Relaxed structures from a DFT study of cyclo[CH(CH2CH3)CH2CH2CH2CH2CH2] adsorbed on Ru(0001)

They can include metastable forms and reference structures, such as a clean host or a free molecule. Learned potentials proposed many of the starting structures, and made any amorphous part.

A slab (C8H16Ru64), relaxed in rev-vdW-DF2 with the first 32 atoms held:
88
Lattice="10.8425 0 0 -5.4212 9.3898 0 0 0 25" pbc="T T F"
Ru 0 1.565 6
Ru 2.711 1.565 6
Ru 5.421 1.565 6
Ru 8.132 1.565 6
Ru -1.355 3.912 6
Ru 1.355 3.912 6
Ru 4.066 3.912 6
Ru 6.777 3.912 6
Ru -2.711 6.26 6
Ru 0 6.26 6
Ru 2.711 6.26 6
Ru 5.421 6.26 6
Ru -4.066 8.607 6
Ru -1.355 8.607 6
Ru 1.355 8.607 6
Ru 4.066 8.607 6
Ru 1.355 0.783 8.138
Ru 4.066 0.783 8.138
Ru 6.777 0.783 8.138
Ru 9.487 0.783 8.138
Ru 0 3.13 8.138
Ru 2.711 3.13 8.138
Ru 5.421 3.13 8.138
Ru 8.132 3.13 8.138
Ru -1.355 5.477 8.138
Ru 1.355 5.477 8.138
Ru 4.066 5.477 8.138
Ru 6.777 5.477 8.138
Ru -2.711 7.825 8.138
Ru 0 7.825 8.138
Ru 2.711 7.825 8.138
Ru 5.421 7.825 8.138
Ru 0.011 1.559 10.269
Ru 2.716 1.559 10.272
Ru 5.429 1.561 10.269
Ru 8.135 1.559 10.27
Ru -1.348 3.911 10.271
Ru 1.362 3.911 10.272
Ru 4.074 3.908 10.268
Ru 6.78 3.908 10.271
Ru -2.703 6.256 10.27
Ru 0.007 6.254 10.27
Ru 2.717 6.255 10.265
Ru 5.428 6.255 10.267
Ru -4.059 8.605 10.27
Ru -1.35 8.604 10.276
Ru 1.363 8.605 10.269
Ru 4.071 8.602 10.27
Ru 1.339 0.782 12.327
Ru 4.072 0.792 12.343
Ru 6.794 0.791 12.33
Ru 9.491 0.779 12.333
Ru -0.002 3.129 12.331
Ru 2.709 3.137 12.34
Ru 5.436 3.135 12.331
Ru 8.132 3.128 12.333
Ru -1.353 5.458 12.329
Ru 1.361 5.473 12.328
Ru 4.071 5.482 12.333
Ru 6.774 5.469 12.332
Ru -2.725 7.814 12.343
Ru 0.016 7.814 12.34
Ru 2.722 7.821 12.33
Ru 5.416 7.824 12.33
H 4.06 0.734 14.449
H -0.087 7.832 14.437
H -2.682 7.91 14.542
H 2.661 2.95 14.671
H 6.27 0.461 15.492
H 5.095 2.653 15.477
C 4.124 0.742 15.588
C -0.082 7.893 15.566
H 1.963 0.539 15.699
C 2.987 3.055 15.732
H -1.373 6.154 15.672
C -2.591 7.95 15.665
H 3.182 4.124 15.898
H 0.837 7.363 15.863
C 4.227 2.211 16.003
H -3.503 7.453 16.032
C -0.027 9.364 15.958
C 2.864 0.028 16.08
C -1.335 7.185 16.065
H 2.125 2.758 16.347
H 5.538 0.049 17.054
H 4.47 2.252 17.082
H 2.826 0.098 17.186
H -1.291 7.105 17.168

A slab (C8H16Ru64), relaxed in rev-vdW-DF2 with the first 32 atoms held:
88
Lattice="10.8425 0 0 -5.4212 9.3898 0 0 0 25" pbc="T T F"
Ru 0 1.565 6
Ru 2.711 1.565 6
Ru 5.421 1.565 6
Ru 8.132 1.565 6
Ru -1.355 3.912 6
Ru 1.355 3.912 6
Ru 4.066 3.912 6
Ru 6.777 3.912 6
Ru -2.711 6.26 6
Ru 0 6.26 6
Ru 2.711 6.26 6
Ru 5.421 6.26 6
Ru -4.066 8.607 6
Ru -1.355 8.607 6
Ru 1.355 8.607 6
Ru 4.066 8.607 6
Ru 1.355 0.783 8.138
Ru 4.066 0.783 8.138
Ru 6.777 0.783 8.138
Ru 9.487 0.783 8.138
Ru 0 3.13 8.138
Ru 2.711 3.13 8.138
Ru 5.421 3.13 8.138
Ru 8.132 3.13 8.138
Ru -1.355 5.477 8.138
Ru 1.355 5.477 8.138
Ru 4.066 5.477 8.138
Ru 6.777 5.477 8.138
Ru -2.711 7.825 8.138
Ru 0 7.825 8.138
Ru 2.711 7.825 8.138
Ru 5.421 7.825 8.138
Ru 0.008 1.563 10.272
Ru 2.716 1.562 10.276
Ru 5.429 1.56 10.273
Ru 8.136 1.562 10.275
Ru -1.347 3.907 10.265
Ru 1.362 3.907 10.267
Ru 4.072 3.908 10.268
Ru 6.784 3.909 10.27
Ru -2.704 6.26 10.269
Ru 0.007 6.258 10.268
Ru 2.718 6.258 10.267
Ru 5.427 6.258 10.275
Ru -4.058 8.602 10.269
Ru -1.351 8.602 10.269
Ru 1.364 8.603 10.265
Ru 4.072 8.602 10.27
Ru 1.366 0.788 12.345
Ru 4.079 0.779 12.341
Ru 6.776 0.776 12.328
Ru 9.474 0.789 12.341
Ru 0.005 3.145 12.328
Ru 2.713 3.144 12.33
Ru 5.428 3.134 12.331
Ru 8.131 3.139 12.329
Ru -1.354 5.476 12.333
Ru 1.359 5.476 12.333
Ru 4.063 5.47 12.333
Ru 6.784 5.473 12.331
Ru -2.701 7.806 12.328
Ru 0.007 7.821 12.332
Ru 2.701 7.816 12.33
Ru 5.425 7.804 12.344
H 1.336 0.767 14.446
H 9.552 0.777 14.439
H 5.449 7.936 14.587
H 3.945 0.616 14.663
H 0.03 2.593 15.447
H 2.516 2.622 15.437
C 9.607 0.835 15.567
C 1.312 0.851 15.584
C 3.885 0.975 15.717
C 5.445 8.057 15.706
H -3.245 8.253 15.736
H 3.284 8.26 15.721
H 8.7 1.391 15.854
C 0.027 1.602 15.938
H 4.728 1.664 15.866
C 2.55 1.658 15.981
H 5.451 7.028 16.098
C -4.127 8.803 16.105
C 4.171 8.797 16.098
H 4.044 0.088 16.348
H 0.025 1.791 17.029
H 2.471 1.91 17.055
H -4.047 8.828 17.211
H 4.086 8.822 17.201

A slab (C8H16Ru64), relaxed in rev-vdW-DF2 with the first 32 atoms held:
88
Lattice="10.8425 0 0 -5.4212 9.3898 0 0 0 25" pbc="T T F"
Ru 0 1.565 6
Ru 2.711 1.565 6
Ru 5.421 1.565 6
Ru 8.132 1.565 6
Ru -1.355 3.912 6
Ru 1.355 3.912 6
Ru 4.066 3.912 6
Ru 6.777 3.912 6
Ru -2.711 6.26 6
Ru 0 6.26 6
Ru 2.711 6.26 6
Ru 5.421 6.26 6
Ru -4.066 8.607 6
Ru -1.355 8.607 6
Ru 1.355 8.607 6
Ru 4.066 8.607 6
Ru 1.355 0.783 8.138
Ru 4.066 0.783 8.138
Ru 6.777 0.783 8.138
Ru 9.487 0.783 8.138
Ru 0 3.13 8.138
Ru 2.711 3.13 8.138
Ru 5.421 3.13 8.138
Ru 8.132 3.13 8.138
Ru -1.355 5.477 8.138
Ru 1.355 5.477 8.138
Ru 4.066 5.477 8.138
Ru 6.777 5.477 8.138
Ru -2.711 7.825 8.138
Ru 0 7.825 8.138
Ru 2.711 7.825 8.138
Ru 5.421 7.825 8.138
Ru 0.01 1.562 10.268
Ru 2.714 1.559 10.27
Ru 5.432 1.559 10.271
Ru 8.136 1.562 10.268
Ru -1.348 3.909 10.265
Ru 1.36 3.909 10.272
Ru 4.073 3.912 10.27
Ru 6.785 3.91 10.272
Ru -2.704 6.256 10.268
Ru 0.007 6.256 10.266
Ru 2.718 6.256 10.272
Ru 5.427 6.257 10.271
Ru -4.06 8.605 10.269
Ru -1.349 8.602 10.271
Ru 1.362 8.605 10.269
Ru 4.073 8.601 10.274
Ru 1.375 0.79 12.329
Ru 4.069 0.779 12.333
Ru 6.763 0.79 12.328
Ru 9.491 0.793 12.336
Ru 0.011 3.138 12.331
Ru 2.712 3.13 12.333
Ru 5.426 3.13 12.334
Ru 8.126 3.137 12.33
Ru -1.353 5.479 12.334
Ru 1.354 5.47 12.332
Ru 4.068 5.463 12.331
Ru 6.783 5.471 12.332
Ru -2.701 7.823 12.331
Ru -0.005 7.823 12.331
Ru 2.698 7.813 12.343
Ru 5.438 7.814 12.343
H 9.489 0.74 14.369
H 2.744 7.97 14.514
H 5.357 7.952 14.522
H -0.46 2.802 15.231
H 8.618 2.815 15.227
H 0.796 0.633 15.546
H 7.329 0.664 15.528
C 9.486 0.867 15.506
C 2.789 8.071 15.636
C 5.307 8.053 15.644
C -1.347 2.377 15.742
H 4.034 6.301 15.781
C 10.747 0.15 15.986
C 8.21 0.168 15.976
H 6.215 7.547 16.008
H 1.871 7.578 15.994
C 4.041 7.349 16.123
H -0.01 0.264 17.083
H 8.117 0.285 17.073
C -1.346 2.816 17.206
H 4.037 7.324 17.23
H -1.34 3.914 17.271
H -0.46 2.449 17.744
H 8.603 2.46 17.741
